Relaxed structures from a DFT study of these cases:
- MoCl5 adsorbed on a full inhibitor layer of acetylacetone (enol) (bound by Hacac + OH* → C5H7O2* + H2O; 3.1 per nm²) on amorphous Ta2O5 with 4.7 OH per nm²
- the reaction MoCl5 → MoCl4* + Cl* at a full inhibitor layer of acetylacetone (enol) (bound by Hacac + OH* → C5H7O2* + H2O; 3.1 per nm²) on amorphous Ta2O5 with 4.7 OH per nm²
- the reaction O-H* + MoCl5 → O-MoCl4* + HCl at a full inhibitor layer of acetylacetone (enol) (bound by Hacac + OH* → C5H7O2* + H2O; 3.1 per nm²) on amorphous Ta2O5 with 4.7 OH per nm²
- the reaction [C5H7O2]* + MoCl5 → Cl* + [C5H7O2]MoCl4* at a full inhibitor layer of acetylacetone (enol) (bound by Hacac + OH* → C5H7O2* + H2O; 3.1 per nm²) on amorphous Ta2O5 with 4.7 OH per nm²
- MoCl5 adsorbed on a full inhibitor layer of acetylacetone (enol) (bound by Hacac + OH* → C5H7O2* + H2O; 3.1 per nm²), less one molecule per cell, on amorphous Ta2O5 with 4.7 OH per nm²
- the reaction MoCl5 → MoCl4* + Cl* at a full inhibitor layer of acetylacetone (enol) (bound by Hacac + OH* → C5H7O2* + H2O; 3.1 per nm²), less one molecule per cell, on amorphous Ta2O5 with 4.7 OH per nm²
- the reaction O-H* + MoCl5 → O-MoCl4* + HCl at a full inhibitor layer of acetylacetone (enol) (bound by Hacac + OH* → C5H7O2* + H2O; 3.1 per nm²), less one molecule per cell, on amorphous Ta2O5 with 4.7 OH per nm²
- the reaction [C5H7O2]* + MoCl5 → Cl* + [C5H7O2]MoCl4* at a full inhibitor layer of acetylacetone (enol) (bound by Hacac + OH* → C5H7O2* + H2O; 3.1 per nm²), less one molecule per cell, on amorphous Ta2O5 with 4.7 OH per nm²

They can include metastable forms and reference structures, such as a clean host or a free molecule. Learned potentials proposed many of the starting structures, and made any amorphous part.

A slab (C15H30O69Ta24), relaxed in r2SCAN+rVV10 with the first 49 atoms held:
138
Lattice="11.1278 0 0 -0.443 11.4116 0 0 0 30" pbc="T T F"
H 3.724 9.519 6
H 2.882 7.387 6.176
O 2.842 9.295 6.318
O 2.924 6.495 6.567
H 0.595 9.244 6.573
H 1.854 0.684 7.546
O 0.745 9.534 7.479
H 6.773 5.905 7.679
O 9.882 7.999 7.74
O 7.698 6.181 7.752
O 4.599 10.291 7.785
O 2.536 0.328 8.125
O 4.84 5.154 8.054
Ta 2.679 9.712 8.248
Ta 3.183 6.081 8.387
O 7.596 0.341 8.471
O 9.711 10.951 8.577
H 5.228 4.593 8.747
O 1.61 5.16 8.701
O 10.525 2.332 8.774
O 10.202 5.142 8.752
Ta 9.133 6.652 8.841
O 3.209 7.957 8.753
Ta 5.841 0.005 9.033
O 1.934 2.64 8.963
Ta 10.502 9.309 9.037
O 4.866 1.625 9.154
Ta 9.224 1.087 9.33
Ta 0.371 3.85 9.551
O 7.918 2.576 9.663
O 1.227 9.525 9.707
Ta 3.028 1.444 9.814
O 8.508 8.423 9.819
O 3.427 10.754 9.916
O -0.254 7.551 10.129
O 3.652 5.793 10.381
O 8.093 5.995 10.474
O 5.946 4.169 10.618
O 5.814 10.594 10.649
Ta 7.89 4.029 10.814
O 9.86 3.814 10.904
O 9.649 0.663 11.041
O 5.704 8.032 10.97
O 10.435 9.963 11.014
O 1.763 1.004 11.234
O 3.557 2.826 11.165
O 1.224 3.877 11.188
Ta 7.494 7.897 11.373
O 2.809 8.551 11.393
Ta 4.343 4.615 11.55
Ta 0.814 8.447 11.561
Ta 4.316 9.621 11.636
Ta 0.231 0.01 12.213
O -0.067 2.026 12.517
O 1.361 6.77 12.541
O 7.754 9.38 12.501
O 7.983 3.514 12.566
Ta 1.959 2.683 12.692
O 1.001 9.983 12.698
O 3.717 11.097 12.674
O 10.333 8.054 12.807
O 5.384 5.53 12.883
Ta 10.023 3.566 12.973
O 2.947 4.573 12.973
O 9.956 5.422 12.981
O 7.734 6.827 13.031
O 4.829 8.873 13.366
O 3.611 2.241 13.603
O 1.597 0.869 13.677
O 9.75 11.088 13.711
O 0.764 3.908 13.78
Ta 1.763 5.762 14.036
Ta 9.692 6.943 14.133
Ta 8.276 10.105 14.201
Ta 3.396 0.462 14.327
Ta 6.542 5.888 14.326
O 6.799 11.261 14.294
O 9.305 3.115 14.681
O 3.004 7.011 14.712
O 0.179 6.461 15.019
O 8.752 8.44 15.013
O 2.963 9.988 14.965
O 6.407 4.157 15.124
Ta 4.14 8.532 15.088
O 8.371 5.682 15.221
O 5.645 7.082 15.349
O 4.994 0.777 15.466
O 2.428 4.362 15.694
O 2.458 1.211 16.012
Ta 8.078 3.744 15.974
Ta 6.663 0.299 16.123
O 5.545 9.648 16.116
O 8.15 10.724 16.21
O 7.49 2.01 16.405
C 3.094 4.159 16.747
H 3.652 6.217 16.854
H 0.965 7.714 16.936
H 1.089 9.455 16.922
H 8.417 10.133 16.918
O 3.504 8.332 17.03
H 5.532 9.298 17.034
C 2.907 1.621 17.143
O 9.732 4.071 17.146
H 4.874 5.077 17.443
C 3.805 5.302 17.401
C 3.215 2.933 17.456
H 0.825 5.461 17.471
C 1.219 8.573 17.561
O 7.237 4.619 17.69
H 3.283 11.173 17.741
O 6.467 0.039 17.998
C 2.655 8.517 17.969
C 10.027 4.904 18.076
C 3.11 0.552 18.172
H 2.139 0.112 18.414
H 3.701 3.051 18.417
C 0.35 5.048 18.365
H 3.459 5.429 18.431
H 0.545 8.639 18.414
H 0.795 4.062 18.517
H 5.882 10.64 18.517
C 7.699 5.389 18.601
C 9.064 5.617 18.782
H 6.178 6.819 18.906
O 5.385 9.001 18.896
H 3.582 0.918 19.082
H 0.545 5.694 19.219
C 3.06 8.684 19.283
C 6.69 6.042 19.481
H 9.382 6.287 19.567
C 4.409 8.895 19.678
H 5.94 5.311 19.784
H 2.295 8.748 20.046
H 7.146 6.504 20.354
C 4.675 9.018 21.161
H 5.678 9.404 21.328
H 4.591 8.033 21.629
H 3.94 9.665 21.645

A slab (C15H30O69Ta24), relaxed in r2SCAN+rVV10 with the first 49 atoms held:
138
Lattice="11.1278 0 0 -0.443 11.4116 0 0 0 30" pbc="T T F"
H 3.724 9.519 6
H 2.882 7.387 6.176
O 2.842 9.295 6.318
O 2.924 6.495 6.567
H 0.595 9.244 6.573
H 1.854 0.684 7.546
O 0.745 9.534 7.479
H 6.773 5.905 7.679
O 9.882 7.999 7.74
O 7.698 6.181 7.752
O 4.599 10.291 7.785
O 2.536 0.328 8.125
O 4.84 5.154 8.054
Ta 2.679 9.712 8.248
Ta 3.183 6.081 8.387
O 7.596 0.341 8.471
O 9.711 10.951 8.577
H 5.228 4.593 8.747
O 1.61 5.16 8.701
O 10.525 2.332 8.774
O 10.202 5.142 8.752
Ta 9.133 6.652 8.841
O 3.209 7.957 8.753
Ta 5.841 0.005 9.033
O 1.934 2.64 8.963
Ta 10.502 9.309 9.037
O 4.866 1.625 9.154
Ta 9.224 1.087 9.33
Ta 0.371 3.85 9.551
O 7.918 2.576 9.663
O 1.227 9.525 9.707
Ta 3.028 1.444 9.814
O 8.508 8.423 9.819
O 3.427 10.754 9.916
O -0.254 7.551 10.129
O 3.652 5.793 10.381
O 8.093 5.995 10.474
O 5.946 4.169 10.618
O 5.814 10.594 10.649
Ta 7.89 4.029 10.814
O 9.86 3.814 10.904
O 9.649 0.663 11.041
O 5.704 8.032 10.97
O 10.435 9.963 11.014
O 1.763 1.004 11.234
O 3.557 2.826 11.165
O 1.224 3.877 11.188
Ta 7.494 7.897 11.373
O 2.809 8.551 11.393
Ta 4.335 4.618 11.556
Ta 0.809 8.442 11.559
Ta 4.336 9.588 11.624
Ta 0.235 0.007 12.213
O -0.069 2.024 12.533
O 1.319 6.774 12.511
O 7.752 9.385 12.488
O 7.987 3.523 12.572
Ta 1.958 2.676 12.7
O 0.997 9.976 12.707
O 3.72 11.087 12.66
O 10.288 8.073 12.778
O 5.386 5.54 12.867
Ta 10.02 3.574 12.977
O 2.948 4.575 12.997
O 9.975 5.424 12.998
O 7.734 6.821 13.014
O 4.891 8.893 13.35
O 1.601 0.861 13.675
O 3.551 2.235 13.702
O 9.756 11.099 13.717
O 0.774 3.898 13.789
Ta 1.734 5.787 14.042
Ta 9.674 6.975 14.121
Ta 8.273 10.118 14.188
Ta 3.412 0.369 14.304
Ta 6.554 5.875 14.308
O 6.811 11.279 14.266
O 3.071 7.012 14.555
O 9.312 3.153 14.703
O 2.985 9.92 14.932
O 0.166 6.564 14.997
O 8.724 8.451 15.011
O 6.403 4.147 15.097
Ta 4.184 8.486 15.066
O 8.363 5.691 15.209
O 5.008 0.782 15.394
O 5.683 7.07 15.355
H 0.147 1.544 15.541
O 2.119 4.824 15.872
Ta 8.059 3.764 15.988
Ta 6.655 0.306 16.099
O 5.551 9.66 16.107
O 2.446 0.666 16.171
O 8.15 10.742 16.196
H 0.357 3.167 16.268
C 2.056 1.869 16.407
O 7.491 2.02 16.396
C 0.597 2.116 16.351
C 2.943 4.214 16.648
H 4.441 5.741 16.733
C 2.992 2.833 16.812
H 0.955 7.917 16.796
H 1.207 9.654 16.766
H 8.393 10.13 16.896
O 3.515 8.2 16.977
H 5.532 9.319 17.033
H 3.926 2.439 17.194
O 9.643 4.189 17.208
H 0.171 1.733 17.288
C 3.92 5.052 17.396
C 1.257 8.768 17.41
H 0.698 5.669 17.523
O 7.138 4.645 17.662
H 4.641 4.443 17.931
C 2.674 8.623 17.854
O 6.442 0.083 17.972
C 9.89 5.088 18.098
H 3.364 5.675 18.107
H 0.575 8.903 18.248
C 0.198 5.297 18.422
C 7.534 5.485 18.54
H 5.873 10.677 18.487
H 0.666 4.338 18.657
C 8.883 5.8 18.733
H 5.829 6.713 18.749
O 5.417 9.047 18.826
C 3.063 8.947 19.145
H 0.338 5.996 19.244
C 6.479 6.107 19.385
H 9.148 6.527 19.485
C 4.406 9.103 19.572
H 5.864 5.326 19.836
H 2.282 9.179 19.855
H 6.9 6.748 20.156
C 4.65 9.381 21.035
H 5.428 10.137 21.14
H 5.023 8.464 21.502
H 3.751 9.692 21.565

A slab (C15Cl5H30MoO69Ta24, net moment 1 μB), relaxed in r2SCAN+rVV10 with the first 49 atoms held:
144
Lattice="11.1278 0 0 -0.443 11.4116 0 0 0 30" pbc="T T F"
H 3.724 9.519 6
H 2.882 7.387 6.176
O 2.842 9.295 6.318
O 2.924 6.495 6.567
H 0.595 9.244 6.573
H 1.854 0.684 7.546
O 0.745 9.534 7.479
H 6.773 5.905 7.679
O 9.882 7.999 7.74
O 7.698 6.181 7.752
O 4.599 10.291 7.785
O 2.536 0.328 8.125
O 4.84 5.154 8.054
Ta 2.679 9.712 8.248
Ta 3.183 6.081 8.387
O 7.596 0.341 8.471
O 9.711 10.951 8.577
H 5.228 4.593 8.747
O 1.61 5.16 8.701
O 10.525 2.332 8.774
O 10.202 5.142 8.752
Ta 9.133 6.652 8.841
O 3.209 7.957 8.753
Ta 5.841 0.005 9.033
O 1.934 2.64 8.963
Ta 10.502 9.309 9.037
O 4.866 1.625 9.154
Ta 9.224 1.087 9.33
Ta 0.371 3.85 9.551
O 7.918 2.576 9.663
O 1.227 9.525 9.707
Ta 3.028 1.444 9.814
O 8.508 8.423 9.819
O 3.427 10.754 9.916
O -0.254 7.551 10.129
O 3.652 5.793 10.381
O 8.093 5.995 10.474
O 5.946 4.169 10.618
O 5.814 10.594 10.649
Ta 7.89 4.029 10.814
O 9.86 3.814 10.904
O 9.649 0.663 11.041
O 5.704 8.032 10.97
O 10.435 9.963 11.014
O 1.763 1.004 11.234
O 3.557 2.826 11.165
O 1.224 3.877 11.188
Ta 7.494 7.897 11.373
O 2.809 8.551 11.393
Ta 4.337 4.616 11.555
Ta 0.805 8.449 11.553
Ta 4.364 9.536 11.605
Ta 0.229 0.013 12.208
O 1.315 6.769 12.48
O 7.743 9.39 12.478
O -0.066 2.03 12.554
O 7.976 3.518 12.573
O 3.74 11.156 12.572
Ta 1.944 2.708 12.702
O 1.016 9.998 12.688
O 10.3 8.076 12.778
O 5.391 5.531 12.867
Ta 10.002 3.579 13.005
O 2.944 4.589 12.989
O 9.961 5.431 12.989
O 7.734 6.826 13
O 4.844 8.967 13.349
O 1.596 0.86 13.716
O 3.541 2.257 13.692
O 9.757 11.085 13.714
O 0.776 3.927 13.789
Ta 1.735 5.823 14.023
Ta 3.422 0.348 14.147
Ta 9.675 6.975 14.12
Ta 8.258 10.128 14.182
O 6.789 11.321 14.199
Ta 6.534 5.915 14.316
O 3.062 7.053 14.523
O 9.325 3.196 14.72
O 2.926 9.986 14.946
O 0.176 6.572 14.981
O 8.702 8.454 14.974
Ta 4.13 8.538 15.12
O 6.331 4.249 15.214
O 8.345 5.696 15.2
O 5.676 7.175 15.277
O 4.897 0.768 15.411
H 0.235 1.655 15.437
O 2.183 4.86 15.876
Ta 6.595 0.298 15.997
Ta 8.024 3.788 16.016
H 0.383 3.294 16.136
O 5.508 9.727 16.076
O 7.469 1.99 16.151
O 8.071 10.712 16.167
C 0.607 2.247 16.271
O 2.331 0.67 16.434
C 2.031 1.997 16.5
C 2.99 4.285 16.662
C 3.011 2.877 16.845
H 4.336 5.938 16.827
H 5.782 9.179 16.935
H 8.267 10.111 16.894
O 3.562 8.178 16.955
H 3.042 0.46 17.084
H 0.102 1.874 17.173
H 3.938 2.473 17.234
O 9.633 4.243 17.172
C 3.979 5.096 17.413
H 1.406 9.515 17.629
O 7.156 4.143 17.834
H 4.806 4.486 17.765
H 0.624 5.405 17.868
H 1.206 7.817 18.013
O 6.189 8.454 18.099
C 3.198 8.53 18.164
Cl 6.471 0.267 18.348
H 3.461 5.503 18.291
C 1.729 8.728 18.318
C 9.874 4.593 18.392
C 0.162 4.889 18.711
O 3.402 0.351 18.817
H 0.696 3.942 18.862
C 7.542 4.396 19.043
C 5.504 8.502 19.145
C 4.079 8.66 19.201
H 1.453 9.003 19.333
C 8.872 4.652 19.352
H 0.261 5.466 19.629
Cl 0.575 1.294 19.848
H 5.712 5.134 19.818
H 5.986 3.429 20.107
C 6.483 4.405 20.08
H 3.653 8.886 20.171
Mo 2.873 0.934 20.296
Cl 3.046 3.276 20.322
H 7.24 8.087 20.321
H 9.138 4.896 20.37
C 6.218 8.433 20.461
H 6.243 9.446 20.877
H 6.88 4.631 21.066
H 5.687 7.81 21.182
Cl 4.835 0.939 21.56
Cl 1.743 10.554 21.602

A slab (C15H30O69Ta24), relaxed in r2SCAN+rVV10 with the first 49 atoms held:
138
Lattice="11.1278 0 0 -0.443 11.4116 0 0 0 30" pbc="T T F"
H 3.724 9.519 6
H 2.882 7.387 6.176
O 2.842 9.295 6.318
O 2.924 6.495 6.567
H 0.595 9.244 6.573
H 1.854 0.684 7.546
O 0.745 9.534 7.479
H 6.773 5.905 7.679
O 9.882 7.999 7.74
O 7.698 6.181 7.752
O 4.599 10.291 7.785
O 2.536 0.328 8.125
O 4.84 5.154 8.054
Ta 2.679 9.712 8.248
Ta 3.183 6.081 8.387
O 7.596 0.341 8.471
O 9.711 10.951 8.577
H 5.228 4.593 8.747
O 1.61 5.16 8.701
O 10.525 2.332 8.774
O 10.202 5.142 8.752
Ta 9.133 6.652 8.841
O 3.209 7.957 8.753
Ta 5.841 0.005 9.033
O 1.934 2.64 8.963
Ta 10.502 9.309 9.037
O 4.866 1.625 9.154
Ta 9.224 1.087 9.33
Ta 0.371 3.85 9.551
O 7.918 2.576 9.663
O 1.227 9.525 9.707
Ta 3.028 1.444 9.814
O 8.508 8.423 9.819
O 3.427 10.754 9.916
O -0.254 7.551 10.129
O 3.652 5.793 10.381
O 8.093 5.995 10.474
O 5.946 4.169 10.618
O 5.814 10.594 10.649
Ta 7.89 4.029 10.814
O 9.86 3.814 10.904
O 9.649 0.663 11.041
O 5.704 8.032 10.97
O 10.435 9.963 11.014
O 1.763 1.004 11.234
O 3.557 2.826 11.165
O 1.224 3.877 11.188
Ta 7.494 7.897 11.373
O 2.809 8.551 11.393
Ta 4.343 4.615 11.551
Ta 0.813 8.448 11.562
Ta 4.317 9.62 11.637
Ta 0.231 0.01 12.214
O -0.067 2.026 12.517
O 1.362 6.771 12.541
O 7.754 9.381 12.5
O 7.983 3.513 12.565
Ta 1.959 2.684 12.693
O 1.001 9.983 12.698
O 3.717 11.096 12.675
O 10.333 8.054 12.807
O 5.384 5.531 12.881
Ta 10.023 3.567 12.974
O 2.947 4.572 12.973
O 9.955 5.423 12.98
O 7.733 6.828 13.03
O 4.828 8.871 13.368
O 3.61 2.24 13.604
O 1.596 0.869 13.677
O 9.749 11.09 13.711
O 0.763 3.909 13.78
Ta 1.762 5.762 14.036
Ta 9.691 6.944 14.133
Ta 8.275 10.106 14.2
Ta 3.396 0.461 14.327
Ta 6.541 5.888 14.326
O 6.797 11.26 14.293
O 9.305 3.118 14.682
O 3.004 7.009 14.714
O 0.177 6.46 15.018
O 8.751 8.441 15.011
O 2.962 9.987 14.965
O 6.407 4.156 15.121
Ta 4.14 8.531 15.09
O 8.37 5.683 15.219
O 5.645 7.08 15.351
O 4.993 0.777 15.465
O 2.428 4.359 15.694
O 2.459 1.208 16.014
Ta 8.077 3.745 15.975
Ta 6.662 0.3 16.123
O 5.544 9.648 16.118
O 8.149 10.725 16.208
O 7.49 2.011 16.403
C 3.091 4.158 16.75
H 3.624 6.22 16.87
H 0.963 7.718 16.926
H 1.087 9.459 16.914
H 8.417 10.137 16.918
O 3.503 8.335 17.033
H 5.525 9.302 17.037
C 2.908 1.619 17.145
O 9.73 4.073 17.147
H 4.871 5.091 17.425
C 3.799 5.302 17.405
C 3.214 2.932 17.458
H 0.828 5.462 17.458
C 1.214 8.577 17.553
O 7.237 4.629 17.683
H 3.285 11.173 17.745
O 6.466 0.043 17.996
C 2.648 8.521 17.969
C 10.026 4.924 18.063
C 3.111 0.551 18.175
H 2.14 0.107 18.414
H 3.696 3.05 18.422
C 0.348 5.066 18.356
H 3.471 5.414 18.442
H 0.535 8.642 18.402
H 0.789 4.081 18.525
H 5.873 10.649 18.522
C 7.698 5.42 18.578
C 9.063 5.653 18.753
H 6.136 6.814 18.845
O 5.371 9.02 18.91
H 3.579 0.916 19.086
H 0.542 5.725 19.2
C 3.046 8.69 19.284
C 6.688 6.085 19.446
H 9.381 6.339 19.524
C 4.392 8.912 19.686
H 5.968 5.346 19.801
H 2.277 8.754 20.043
H 7.144 6.606 20.285
C 4.644 9.053 21.17
H 5.662 9.395 21.345
H 3.936 9.747 21.626
H 4.502 8.085 21.661

A slab (C15Cl5H30MoO69Ta24, net moment 1 μB), relaxed in r2SCAN+rVV10 with the first 49 atoms held:
144
Lattice="11.1278 0 0 -0.443 11.4116 0 0 0 30" pbc="T T F"
H 3.724 9.519 6
H 2.882 7.387 6.176
O 2.842 9.295 6.318
O 2.924 6.495 6.567
H 0.595 9.244 6.573
H 1.854 0.684 7.546
O 0.745 9.534 7.479
H 6.773 5.905 7.679
O 9.882 7.999 7.74
O 7.698 6.181 7.752
O 4.599 10.291 7.785
O 2.536 0.328 8.125
O 4.84 5.154 8.054
Ta 2.679 9.712 8.248
Ta 3.183 6.081 8.387
O 7.596 0.341 8.471
O 9.711 10.951 8.577
H 5.228 4.593 8.747
O 1.61 5.16 8.701
O 10.525 2.332 8.774
O 10.202 5.142 8.752
Ta 9.133 6.652 8.841
O 3.209 7.957 8.753
Ta 5.841 0.005 9.033
O 1.934 2.64 8.963
Ta 10.502 9.309 9.037
O 4.866 1.625 9.154
Ta 9.224 1.087 9.33
Ta 0.371 3.85 9.551
O 7.918 2.576 9.663
O 1.227 9.525 9.707
Ta 3.028 1.444 9.814
O 8.508 8.423 9.819
O 3.427 10.754 9.916
O -0.254 7.551 10.129
O 3.652 5.793 10.381
O 8.093 5.995 10.474
O 5.946 4.169 10.618
O 5.814 10.594 10.649
Ta 7.89 4.029 10.814
O 9.86 3.814 10.904
O 9.649 0.663 11.041
O 5.704 8.032 10.97
O 10.435 9.963 11.014
O 1.763 1.004 11.234
O 3.557 2.826 11.165
O 1.224 3.877 11.188
Ta 7.494 7.897 11.373
O 2.809 8.551 11.393
Ta 4.348 4.62 11.553
Ta 0.814 8.44 11.565
Ta 4.317 9.621 11.659
Ta 0.242 0.013 12.192
O 11.047 2.026 12.518
O 1.356 6.775 12.549
O 7.75 9.395 12.492
O 7.975 3.496 12.56
Ta 1.95 2.704 12.689
O 1.007 9.988 12.689
O 3.706 11.13 12.651
O 10.322 8.056 12.804
O 5.374 5.551 12.891
Ta 10.005 3.553 12.991
O 2.938 4.583 12.959
O 9.945 5.415 12.964
O 7.723 6.836 13.026
O 4.82 8.924 13.404
O 3.599 2.263 13.588
O 1.579 0.88 13.68
O 9.795 11.068 13.724
O 0.755 3.915 13.781
Ta 1.78 5.763 14.048
Ta 9.705 6.915 14.126
Ta 8.332 10.076 14.176
O 6.83 11.307 14.221
Ta 3.363 0.474 14.296
Ta 6.527 5.931 14.339
O 9.273 3.124 14.689
O 3.03 7.034 14.676
O 2.965 10.037 14.945
O 0.184 6.454 15.016
O 8.771 8.431 14.993
O 6.367 4.198 15.124
O 8.355 5.685 15.197
Ta 4.112 8.55 15.151
O 5.022 0.811 15.404
O 5.671 7.177 15.361
O 2.456 4.418 15.664
Ta 6.669 0.264 15.961
O 2.524 1.273 16.002
Ta 8.026 3.743 15.991
O 8.118 10.659 16.151
O 5.437 9.79 16.297
O 7.44 1.977 16.376
C 3.052 4.243 16.771
H 0.98 9.63 16.782
H 8.385 10.058 16.866
H 0.72 7.911 16.991
O 3.317 8.393 16.96
C 2.975 1.694 17.127
O 9.649 4.072 17.146
H 4.581 5.672 17.107
H 5.376 9.449 17.248
H 2.957 6.304 17.272
C 3.245 3.017 17.449
H 0.761 5.413 17.464
C 3.579 5.445 17.485
C 1.054 8.814 17.51
O 7.174 4.674 17.637
H 3.381 11.256 17.734
C 2.482 8.677 17.917
O 6.832 0.111 18.139
C 9.954 4.92 18.073
C 3.209 0.639 18.162
H 2.247 0.183 18.416
H 3.681 3.139 18.431
C 0.274 5.037 18.367
H 0.4 9.025 18.355
Cl 10.11 0.965 18.627
H 0.692 4.046 18.558
H 3.655 5.284 18.559
C 7.632 5.416 18.578
C 8.998 5.648 18.758
O 5.248 8.917 18.787
H 6.201 6.899 18.993
H 3.672 1.023 19.069
Cl 8.528 9.458 19.096
H 0.477 5.704 19.202
C 2.915 8.797 19.209
Mo 8.066 0.212 19.337
C 6.635 6.024 19.491
H 9.311 6.316 19.546
C 4.301 8.749 19.579
H 5.834 5.314 19.694
Cl 7.714 2.442 20.036
H 2.176 8.897 19.993
H 7.092 6.363 20.418
H 5.706 2.704 20.803
C 4.602 8.464 21.026
Cl 4.492 3.03 21.158
H 5.673 8.489 21.203
H 4.198 7.485 21.299
Cl 6.965 11.018 21.433
H 4.11 9.199 21.666

A slab (C15Cl4H29MoO69Ta24, net moment 1 μB), relaxed in r2SCAN+rVV10 with the first 49 atoms held:
142
Lattice="11.1278 0 0 -0.443 11.4116 0 0 0 30" pbc="T T F"
H 3.724 9.519 6
H 2.882 7.387 6.176
O 2.842 9.295 6.318
O 2.924 6.495 6.567
H 0.595 9.244 6.573
H 1.854 0.684 7.546
O 0.745 9.534 7.479
H 6.773 5.905 7.679
O 9.882 7.999 7.74
O 7.698 6.181 7.752
O 4.599 10.291 7.785
O 2.536 0.328 8.125
O 4.84 5.154 8.054
Ta 2.679 9.712 8.248
Ta 3.183 6.081 8.387
O 7.596 0.341 8.471
O 9.711 10.951 8.577
H 5.228 4.593 8.747
O 1.61 5.16 8.701
O 10.525 2.332 8.774
O 10.202 5.142 8.752
Ta 9.133 6.652 8.841
O 3.209 7.957 8.753
Ta 5.841 0.005 9.033
O 1.934 2.64 8.963
Ta 10.502 9.309 9.037
O 4.866 1.625 9.154
Ta 9.224 1.087 9.33
Ta 0.371 3.85 9.551
O 7.918 2.576 9.663
O 1.227 9.525 9.707
Ta 3.028 1.444 9.814
O 8.508 8.423 9.819
O 3.427 10.754 9.916
O -0.254 7.551 10.129
O 3.652 5.793 10.381
O 8.093 5.995 10.474
O 5.946 4.169 10.618
O 5.814 10.594 10.649
Ta 7.89 4.029 10.814
O 9.86 3.814 10.904
O 9.649 0.663 11.041
O 5.704 8.032 10.97
O 10.435 9.963 11.014
O 1.763 1.004 11.234
O 3.557 2.826 11.165
O 1.224 3.877 11.188
Ta 7.494 7.897 11.373
O 2.809 8.551 11.393
Ta 4.347 4.618 11.551
Ta 0.815 8.441 11.564
Ta 4.317 9.621 11.655
Ta 0.24 0.013 12.194
O -0.079 2.025 12.517
O 1.355 6.771 12.543
O 7.757 9.389 12.498
O 7.974 3.501 12.562
O 3.706 11.129 12.649
Ta 1.95 2.702 12.689
O 1.008 9.989 12.689
O 10.326 8.055 12.807
O 5.376 5.543 12.892
Ta 10.006 3.552 12.99
O 2.938 4.58 12.959
O 9.947 5.414 12.97
O 7.725 6.833 13.026
O 4.82 8.92 13.397
O 3.598 2.259 13.589
O 1.577 0.88 13.685
O 9.793 11.066 13.723
O 0.755 3.913 13.783
Ta 1.776 5.762 14.041
Ta 9.705 6.917 14.128
Ta 8.331 10.074 14.187
O 6.821 11.287 14.22
Ta 3.362 0.469 14.295
Ta 6.529 5.924 14.336
O 9.274 3.109 14.684
O 3.03 7.025 14.671
O 2.964 10.032 14.938
O 0.186 6.457 15.016
O 8.77 8.429 15.001
O 6.37 4.194 15.134
Ta 4.111 8.545 15.141
O 8.355 5.679 15.198
O 5.023 0.802 15.398
O 5.667 7.166 15.353
O 2.463 4.4 15.663
Ta 6.67 0.264 15.965
O 2.537 1.265 16.016
Ta 8.034 3.741 15.987
O 8.129 10.694 16.156
O 5.451 9.764 16.269
O 7.442 1.975 16.374
C 3.085 4.237 16.755
H 1.008 9.692 16.815
O 3.317 8.392 16.95
H 8.424 10.159 16.913
H 0.713 7.974 16.974
C 3.036 1.688 17.121
O 9.696 4.1 17.098
H 4.654 5.612 17.14
H 3.048 6.32 17.18
H 5.424 9.406 17.207
C 3.308 3.013 17.431
C 3.619 5.444 17.456
H 0.763 5.514 17.461
C 1.067 8.854 17.519
O 7.213 4.606 17.671
H 3.41 11.219 17.685
C 2.493 8.673 17.916
O 6.727 0.07 18.114
C 3.316 0.636 18.149
C 9.993 4.887 18.076
C 0.316 5.044 18.342
H 3.787 3.141 18.394
H 0.781 4.06 18.439
H 0.421 9.051 18.372
H 2.362 0.231 18.499
H 3.62 5.319 18.538
C 7.669 5.306 18.646
C 9.032 5.534 18.835
O 5.272 8.786 18.784
H 3.879 1.01 19.002
Cl 9.764 1.381 18.97
H 6.275 6.807 19.104
Cl 8.595 9.689 19.118
H 0.515 5.649 19.224
C 2.935 8.749 19.208
Mo 7.815 0.295 19.438
C 6.667 5.893 19.566
C 4.321 8.631 19.571
H 5.841 5.197 19.707
H 9.344 6.161 19.657
H 2.203 8.852 19.998
Cl 6.959 2.341 20.165
H 7.109 6.162 20.523
C 4.602 8.275 21.008
H 4.189 7.286 21.225
H 5.67 8.285 21.203
Cl 6.777 10.874 21.476
H 4.104 8.979 21.678
